Relaxed crystal structures

CsLiTe (P4/nmm), relaxed in r2SCAN+rVV10:
{"group": "P4/nmm", "origin": 2, "cell": {"a": 5.013, "c": 8.239}, "sites": [["Li", "2a", 0.75, 0.25, 0], ["Te", "2c", 0.25, 0.25, 0.175], ["Cs", "2c", 0.25, 0.25, 0.6564]]}

Cs3Li2Te2 (I4/mmm), relaxed in r2SCAN+rVV10:
{"group": "I4/mmm", "cell": {"a": 5.091, "c": 22.758}, "sites": [["Cs", "2a", 0, 0, 0], ["Cs", "4e", 0, 0, 0.3682], ["Li", "4d", 0, 0.5, 0.25], ["Te", "4e", 0, 0, 0.1866]]}

Cs2RbLi2Te2 (P4/nmm), relaxed in r2SCAN+rVV10:
{"group": "P4/nmm", "origin": 2, "cell": {"a": 5.069, "c": 22.337}, "sites": [["Li", "4f", 0.75, 0.25, 0.1829], ["Te", "2c", 0.25, 0.25, 0.2473], ["Te", "2c", 0.25, 0.25, 0.881], ["Cs", "2c", 0.25, 0.25, 0.6949], ["Cs", "2c", 0.25, 0.25, 0.0581], ["Rb", "2c", 0.25, 0.25, 0.4272]]}

Cs5Na4Te4 (I4/mmm), relaxed in r2SCAN+rVV10:
{"group": "I4/mmm", "cell": {"a": 5.313, "c": 39.956}, "sites": [["Cs", "2a", 0, 0, 0], ["Cs", "4e", 0, 0, 0.4261], ["Cs", "4e", 0, 0, 0.2168], ["Na", "8g", 0, 0.5, 0.1442], ["Te", "4e", 0, 0, 0.1015], ["Te", "4e", 0, 0, 0.3136]]}

Cs2RbLi2Te2 (I4/mmm), relaxed in r2SCAN+rVV10:
{"group": "I4/mmm", "cell": {"a": 5.069, "c": 22.765}, "sites": [["Rb", "2a", 0, 0, 0], ["Cs", "4e", 0, 0, 0.3685], ["Li", "4d", 0, 0.5, 0.25], ["Te", "4e", 0, 0, 0.1863]]}

Cs4RbLi4Te4 (I4/mmm), relaxed in r2SCAN+rVV10:
{"group": "I4/mmm", "cell": {"a": 5.041, "c": 39.338}, "sites": [["Rb", "2a", 0, 0, 0], ["Cs", "4e", 0, 0, 0.4234], ["Cs", "4e", 0, 0, 0.2171], ["Li", "8g", 0, 0.5, 0.1457], ["Te", "4e", 0, 0, 0.1088], ["Te", "4e", 0, 0, 0.3178]]}

CsAlTe2 (I4/mcm), relaxed in r2SCAN+rVV10:
{"group": "I4/mcm", "cell": {"a": 9.072, "c": 7.105}, "sites": [["Cs", "4a", 0, 0, 0.25], ["Al", "4b", 0, 0.5, 0.25], ["Te", "8h", 0.154, 0.654, 0]]}

Cs3RbLi3Te3 (P4/nmm), relaxed in PBEsol:
{"group": "P4/nmm", "origin": 2, "cell": {"a": 4.998, "c": 31.227}, "sites": [["Li", "4f", 0.75, 0.25, 0.1306], ["Li", "2b", 0.75, 0.25, 0.5], ["Cs", "2c", 0.25, 0.25, 0.0424], ["Cs", "2c", 0.25, 0.25, 0.7834], ["Cs", "2c", 0.25, 0.25, 0.5858], ["Rb", "2c", 0.25, 0.25, 0.3155], ["Te", "2c", 0.25, 0.25, 0.9152], ["Te", "2c", 0.25, 0.25, 0.1768], ["Te", "2c", 0.25, 0.25, 0.4538]]}

Cs3RbLi3Te3 (P4/nmm), relaxed in r2SCAN+rVV10:
{"group": "P4/nmm", "origin": 2, "cell": {"a": 5.044, "c": 30.829}, "sites": [["Li", "2a", 0.75, 0.25, 0], ["Li", "4f", 0.75, 0.25, 0.266], ["Te", "2c", 0.25, 0.25, 0.0464], ["Te", "2c", 0.25, 0.25, 0.7806], ["Te", "2c", 0.25, 0.25, 0.3129], ["Cs", "2c", 0.25, 0.25, 0.909], ["Cs", "2c", 0.25, 0.25, 0.1749], ["Cs", "2c", 0.25, 0.25, 0.645], ["Rb", "2c", 0.25, 0.25, 0.4455]]}

Cs3RbLi3Te3 (P4/nmm), relaxed in r2SCAN+rVV10:
{"group": "P4/nmm", "origin": 2, "cell": {"a": 5.026, "c": 31.58}, "sites": [["Li", "2a", 0.75, 0.25, 0], ["Li", "4f", 0.75, 0.25, 0.2537], ["Te", "2c", 0.25, 0.25, 0.0453], ["Te", "2c", 0.25, 0.25, 0.7922], ["Te", "2c", 0.25, 0.25, 0.2999], ["Rb", "2c", 0.25, 0.25, 0.9162], ["Cs", "2c", 0.25, 0.25, 0.1665], ["Cs", "2c", 0.25, 0.25, 0.659], ["Cs", "2c", 0.25, 0.25, 0.4362]]}
